Relaxed structures from a DFT study of an O vacancy near the interface of amorphous SiO2 on amorphous InGaZnO4

They can include metastable forms and reference structures, such as a clean host or a free molecule. Learned potentials proposed many of the starting structures, and made any amorphous part.

A reaction's end (Ga20H2In20O150Si35Zn20), relaxed in HSE06:
247
Lattice="11 0 0 0 11 0 0 0 26.3236" pbc="T T T"
O 6.856 4.524 0.031
Si 9.264 10.03 0.078
O 7.573 9.922 0.153
O 9.695 0.515 0.331
O 6.668 1.862 0.395
O 4.609 3.739 0.506
O 1.517 7.471 0.517
Zn 8.8 2.115 0.598
Zn 0.383 5.794 0.617
Ga 6.241 0.122 0.708
O 2.183 2.466 0.733
O 2.115 10.414 0.821
In 5.339 5.773 0.88
O 9.471 6.066 0.97
O 6.559 7.455 1.11
O 9.941 9.039 1.192
In 8.53 7.6 1.852
Ga 0.922 8.698 1.92
Zn 2.975 3.85 1.978
In 1.902 0.98 2.204
O 9.035 3.191 2.179
O 1.022 4.707 2.192
O 6.031 10.754 2.472
O 4.3 5.377 2.661
Zn 4.613 9.355 2.749
O 2.72 8.442 2.844
Ga 10.671 3.577 2.867
O 10.985 7.459 3.087
O 0.74 10.227 3.125
O 5.975 2.818 3.189
O 0.419 1.971 3.298
O 3.104 2.515 3.449
O 3.499 10.916 3.35
Zn 7.839 2.482 3.479
O 8.141 8.538 3.649
Ga 5.54 4.495 3.789
Zn 3.655 6.965 3.754
O 7.002 5.598 3.925
Zn 0.796 5.878 3.908
Zn 7.398 10.293 3.859
In 5.018 1.185 4.019
O 8.541 0.829 4.249
Ga 2.231 9.826 4.162
O 5.127 8.187 4.288
O 10.347 4.498 4.5
In 10.627 0.603 4.657
In 9.945 8.149 4.75
O 2.411 6.115 4.943
Zn 6.832 7.385 4.866
Ga 2.545 2.188 5.184
O 6.146 10.872 5.266
O 1.724 0.544 5.401
In 8.405 4.938 5.372
O 4.752 4.563 5.454
O 7.294 3.161 5.588
O 2.629 9.003 5.719
O 10.532 9.82 5.707
O 8.589 6.949 5.816
O 4.242 1.863 5.906
Zn 5.046 9.304 5.991
O 0.184 7.011 6.098
O 10.105 1.851 6.312
O 1.859 3.548 6.268
Zn 10.862 3.647 6.34
Ga 3.146 4.968 6.296
In 7.931 1.257 6.365
Ga 1.884 7.519 6.525
Ga 5.646 3.527 6.743
O 6.238 7.959 6.975
O 9.444 4.79 7.282
In 2 10.481 7.261
O 2.992 6.375 7.454
Ga 10.014 6.626 7.504
O 8.184 10.522 7.456
Ga 4.494 0.975 7.65
O 6.122 1.841 7.601
Zn 10.047 9.815 7.585
O 4.244 10.153 7.58
O 6.589 4.918 7.671
O 3.988 3.884 7.897
Ga 7.53 8.864 7.901
O 2.732 1.261 8.176
O 1.581 8.62 8.184
O 9.216 8.123 8.256
Zn 10.352 1.652 8.35
O 8.479 2.244 8.446
Zn 5.713 6.636 8.399
Ga 2.381 3.019 8.455
O 0.306 10.974 8.454
Ga 7.969 4.048 8.599
O 0.549 3.257 8.748
O 0.371 6.165 8.778
Ga 6.793 1.513 9.399
In 2.296 6.98 9.406
O 4.357 7.655 9.5
O 6.857 9.156 9.606
O 5.02 0.734 9.682
Ga 10.791 4.691 9.667
In 4.757 9.635 9.731
Zn 4.812 4.088 9.821
O 6.615 3.333 9.921
O 8.957 4.904 9.927
Zn 0.919 9.665 10.002
O 3.104 3.028 10.249
O 6.336 6.185 10.424
O 3.517 5.569 10.566
O 7.663 0.76 10.826
O 2.862 10.145 10.764
In 8.354 9.747 10.892
O 10.316 10.382 10.89
In 3.164 1.141 11.024
O 1.399 8.016 11.098
Ga 7.966 5.873 11.217
O 0.545 4.999 11.329
Ga 4.808 6.753 11.304
O 9.79 2.523 11.458
Zn 2.375 4.303 11.525
O 9.024 7.291 11.695
In 7.759 2.684 11.8
Ga 10.608 0.92 11.899
O 1.306 1.605 12.022
O 4.783 8.515 12.042
O 5.745 2.535 12.348
In 0.155 6.946 12.375
Zn 10.571 3.88 12.625
O 7.64 4.658 12.568
In 2.725 8.94 12.733
O 7.605 9.523 12.806
O 3.639 1.175 13.087
O 4.615 5.736 13.054
O 2.237 6.884 13.38
O 9.965 0.069 13.476
Si 5.157 1.576 13.541
O 2.502 4.196 13.456
Zn 8.55 7.947 13.539
Ga 5.796 9.223 13.507
O 5.962 0.165 13.658
O 10.291 5.538 13.68
Zn 7.941 0.229 13.777
O 10.433 8.418 13.766
O 1.405 10.144 13.782
In 6.014 4.261 13.896
Si 3.171 5.648 13.88
In 1.936 2.101 14.017
O 8.254 2.13 14.001
O 10.884 2.733 14.153
Si 10.88 9.908 14.214
O 6.719 7.82 14.419
O 4.14 9.226 14.494
O 5.175 2.577 14.779
Si 9.486 2.597 14.969
Si 9.795 5.487 15.217
O 8.707 6.685 15.446
O 9.091 4.07 15.52
O 6.396 5.365 15.514
O 3.493 5.664 15.461
Si 7.061 6.781 15.633
O 10.442 10.105 15.788
O 2.067 1.988 15.995
Si 4.121 9.697 16.057
O 9.737 1.626 16.225
O 0.063 5.673 16.179
O 5.443 10.6 16.273
O 2.8 10.509 16.454
O 7.951 10.804 16.498
Si 9.547 0.1 16.698
O 4.464 3.751 17.041
Si 3.671 5.132 16.982
Si 2.504 0.964 17.124
O 6.709 7.441 17.062
O 4.271 8.468 17.076
Si 6.552 0.202 17.256
O 6.354 1.798 17.42
O 2.178 4.946 17.585
Si 0.668 5.503 17.65
O 3.83 1.403 17.95
Si 4.985 2.527 17.923
O 4.517 6.127 17.94
Si 5.306 7.521 17.867
O 1.371 0.795 18.262
O 0.671 6.992 18.293
O 9.902 10.976 18.257
O 10.754 4.527 18.563
O 6.478 10.547 18.733
Si 0.048 0.704 19.144
O 5.736 8.102 19.326
O 5.276 3.061 19.425
O 10.534 2.145 19.636
O 2.649 8.192 19.609
Si 1.292 7.317 19.732
Si 5.89 9.619 19.905
Si 10.677 3.712 19.973
O 4.383 10.001 20.395
O 2.934 3.654 20.502
O 1.664 5.96 20.486
O 0.289 10.834 20.468
O 0.252 8.194 20.613
Si 4.536 3.735 20.674
O 9.31 4.164 20.775
O 4.939 5.303 20.811
Si 3.37 8.853 20.9
Si 1.624 4.435 21.063
O 6.78 9.769 21.233
Si 0.626 9.568 21.38
O 4.075 7.688 21.779
O 2.205 9.573 21.768
H 2.344 1.065 21.996
O 4.97 2.959 22.021
Si 4.899 6.329 22.05
Si 8.869 3.931 22.307
O 1.809 1.78 22.35
O 6.432 6.728 22.357
O 7.563 3.007 22.456
H 1.002 1.363 22.657
O 1.756 4.7 22.665
O 8.806 7.965 22.825
O 10.818 9.677 22.753
Si 6.78 10.334 22.766
O 6.12 0.806 22.884
Si 6.141 2.41 22.97
O 10.174 3.332 23.052
O 8.553 5.346 23.096
O 8.358 10.55 23.107
Si 7.776 6.792 23.209
O 4.236 5.523 23.31
Si 9.399 9.366 23.418
O 6.098 9.301 23.779
Si 2.776 5.031 23.858
O 5.829 2.897 24.487
Si 10.524 3.398 24.641
O 2.254 6.336 24.694
O 2.857 3.684 24.773
O 7.469 6.865 24.806
O 0.652 2.29 24.944
O 9.638 9.292 25.003
O 2.949 0.892 25.116
O 2.777 9.064 25.063
O 10.853 4.887 25.217
O 9.065 3.159 25.336
Si 2.204 2.335 25.433
In 8.653 5.252 25.63
In 6.111 8.429 25.599
Si 2.687 7.548 25.677
Si 3.123 10.448 25.881
Si 5.933 3.195 26.072
O 4.244 7.234 26.128
O 4.735 10.268 26.311

A reaction's end (Ga20H2In20O150Si35Zn20), relaxed in HSE06:
247
Lattice="11 0 0 0 11 0 0 0 26.3236" pbc="T T T"
O 6.929 4.585 0.049
O 4.418 7.464 0.073
Si 9.317 10.148 0.097
O 4.751 10.419 0.052
O 7.63 10.027 0.199
O 9.751 0.618 0.422
O 6.71 1.952 0.426
O 4.664 3.866 0.495
Zn 0.542 5.842 0.562
O 1.602 7.565 0.586
Ga 6.268 0.212 0.726
Zn 8.813 2.197 0.66
O 2.262 2.559 0.7
O 2.125 10.514 0.813
In 5.48 5.855 0.968
O 9.658 6.06 1.05
O 6.866 7.41 1.065
O 10.04 9.11 1.141
In 8.778 7.625 1.946
Ga 0.948 8.811 1.925
Zn 3.037 3.937 1.973
In 1.93 1.082 2.189
O 9.055 3.283 2.225
O 1.093 4.779 2.195
O 6.061 10.822 2.489
O 4.354 5.455 2.684
Zn 4.604 9.447 2.718
Ga 10.709 3.673 2.868
O 2.719 8.533 2.868
O 10.951 7.566 3.107
O 0.755 10.324 3.134
O 6.005 2.882 3.189
O 3.518 0.001 3.347
O 0.457 2.062 3.299
O 3.147 2.591 3.436
Zn 7.87 2.548 3.52
O 8.194 8.595 3.68
Ga 5.567 4.545 3.817
Zn 3.674 7.048 3.753
O 7.03 5.648 3.942
Zn 0.807 5.973 3.892
Zn 7.421 10.337 3.854
In 5.058 1.241 4.015
O 8.569 0.871 4.248
O 5.159 8.261 4.248
Ga 2.246 9.927 4.177
O 10.377 4.588 4.499
In 10.654 0.671 4.646
In 9.964 8.232 4.832
O 2.426 6.188 4.931
Zn 6.855 7.437 4.856
Ga 2.583 2.25 5.167
O 6.175 10.926 5.272
O 1.76 0.609 5.393
In 8.425 4.983 5.393
O 4.771 4.62 5.47
O 7.314 3.197 5.587
O 2.634 9.059 5.715
O 10.585 9.905 5.753
O 4.28 1.928 5.904
O 8.605 6.994 5.85
Zn 5.071 9.347 5.968
O 0.202 7.056 6.119
O 1.884 3.602 6.242
O 10.124 1.914 6.294
Zn 10.894 3.704 6.321
Ga 3.152 5.02 6.278
In 7.944 1.281 6.363
Ga 1.904 7.572 6.524
Ga 5.64 3.541 6.746
O 6.236 7.97 6.95
O 9.468 4.815 7.288
In 2.001 10.523 7.253
O 2.999 6.411 7.445
Ga 10.023 6.657 7.52
O 8.173 10.535 7.453
Ga 4.522 0.99 7.646
O 6.145 1.86 7.606
Zn 10.043 9.877 7.631
O 4.257 10.172 7.555
O 6.602 4.921 7.679
O 4.006 3.927 7.908
Ga 7.534 8.866 7.884
O 2.763 1.292 8.163
O 1.601 8.653 8.191
Zn 10.387 1.7 8.321
O 9.23 8.161 8.267
O 8.501 2.236 8.436
Zn 5.699 6.637 8.38
O 0.335 0.029 8.45
Ga 2.419 3.048 8.467
Ga 7.968 4.03 8.602
O 0.586 3.288 8.729
O 0.364 6.191 8.799
Ga 6.823 1.476 9.402
In 2.298 6.982 9.401
O 4.362 7.639 9.495
O 6.844 9.11 9.59
O 5.043 0.713 9.663
Ga 10.785 4.694 9.651
In 4.751 9.621 9.694
Zn 4.852 4.106 9.833
O 6.639 3.295 9.93
O 8.951 4.892 9.919
Zn 0.941 9.642 9.982
O 3.147 3.018 10.256
O 6.272 6.096 10.431
O 3.476 5.565 10.564
O 2.865 10.119 10.724
O 7.681 0.701 10.832
O 10.301 10.323 10.807
In 8.35 9.647 10.897
In 3.161 1.114 10.987
O 1.398 7.99 11.1
Ga 7.919 5.813 11.211
O 0.539 4.952 11.316
Ga 4.768 6.722 11.319
O 9.778 2.499 11.417
Zn 2.376 4.272 11.522
O 8.965 7.249 11.652
Ga 10.585 0.877 11.796
In 7.753 2.639 11.811
O 1.285 1.562 11.963
O 4.728 8.462 12.07
O 5.733 2.454 12.347
In 0.134 6.873 12.326
Zn 10.599 3.797 12.618
O 7.591 4.61 12.568
In 2.685 8.886 12.741
O 7.559 9.445 12.803
O 3.613 1.097 13.054
O 4.553 5.669 13.064
O 9.918 0.019 13.348
O 2.185 6.823 13.384
Si 5.12 1.502 13.537
O 2.445 4.132 13.452
Zn 8.499 7.861 13.521
Ga 5.737 9.162 13.535
O 10.258 5.46 13.634
O 10.399 8.358 13.635
O 5.923 0.091 13.664
Zn 7.902 0.18 13.693
O 1.353 10.116 13.747
In 5.947 4.187 13.871
Si 3.108 5.583 13.892
In 1.909 1.999 13.986
O 8.233 2.07 13.995
O 10.868 2.628 14.146
Si 10.809 9.85 14.091
O 6.634 7.724 14.386
O 4.065 9.164 14.533
O 5.117 2.508 14.769
Si 9.473 2.504 14.972
Si 9.768 5.432 15.171
O 8.641 6.608 15.354
O 9.13 3.993 15.525
O 6.361 5.254 15.501
O 3.412 5.597 15.478
Si 6.997 6.684 15.591
O 10.263 9.966 15.623
O 2.118 1.927 15.955
O 0.018 5.759 16.125
Si 4.039 9.635 16.1
O 9.687 1.478 16.201
O 5.331 10.583 16.273
O 2.72 10.437 16.541
O 7.832 10.733 16.507
Si 9.443 10.934 16.616
Si 3.554 5.067 17.007
O 6.655 7.338 17.02
Si 2.451 0.933 17.145
O 4.343 3.683 17.07
O 4.239 8.417 17.13
Si 6.445 0.147 17.272
O 6.263 1.743 17.447
O 2.045 4.913 17.592
Si 0.51 5.415 17.615
O 4.444 6.051 17.944
Si 5.277 7.421 17.866
O 3.74 1.377 18.042
Si 4.911 2.492 17.971
O 9.922 10.578 18.102
O 1.222 0.862 18.189
O 10.468 4.327 18.238
O 0.434 6.777 18.488
O 6.336 10.464 18.734
Si 10.894 0.507 18.998
O 9.994 1.828 19.281
O 5.787 7.96 19.315
O 5.314 3.094 19.43
Si 10.418 3.366 19.54
H 0.806 3.228 19.923
O 2.517 7.536 19.945
Si 5.747 9.494 19.877
Si 0.988 6.985 19.982
O 4.163 9.677 20.188
O 0.292 10.739 20.346
O 3.105 4.051 20.415
Si 4.675 3.838 20.695
O 9.372 3.932 20.669
O 0.897 5.521 20.697
O 0.116 8.117 20.74
O 5.263 5.318 21.002
Si 3.285 8.555 20.952
O 6.526 9.777 21.254
Si 1.895 4.438 21.404
Si 0.603 9.541 21.363
O 2.163 9.395 21.748
O 4.179 7.636 21.939
O 1.437 3.02 22.003
O 4.942 2.975 22.04
Si 8.889 3.909 22.203
Si 5.158 6.384 22.205
O 6.643 6.975 22.344
H 0.547 2.914 22.362
O 7.548 3.049 22.432
O 2.412 5.324 22.654
O 10.856 9.874 22.737
O 8.677 5.395 22.833
O 9.028 8.028 22.838
Si 6.725 10.354 22.762
O 6.107 0.842 22.919
Si 6.138 2.442 22.979
O 8.327 10.565 22.954
O 10.131 3.324 23.082
Si 8.007 6.837 23.145
Si 9.449 9.499 23.38
O 4.727 5.64 23.624
O 6.14 9.367 23.878
Si 3.204 5.165 24.025
O 5.879 2.943 24.503
Si 10.56 3.48 24.657
O 3.009 3.688 24.674
O 7.7 6.863 24.75
O 0.737 2.416 24.906
O 2.6 6.296 25.019
O 9.638 9.502 24.974
O 2.971 0.95 25.076
O 10.912 4.995 25.144
O 2.878 9.113 25.125
Si 2.286 2.41 25.402
O 9.144 3.25 25.416
In 6.352 8.438 25.634
In 8.743 5.33 25.74
Si 2.869 7.655 25.858
Si 3.171 10.539 25.894
Si 5.984 3.278 26.079
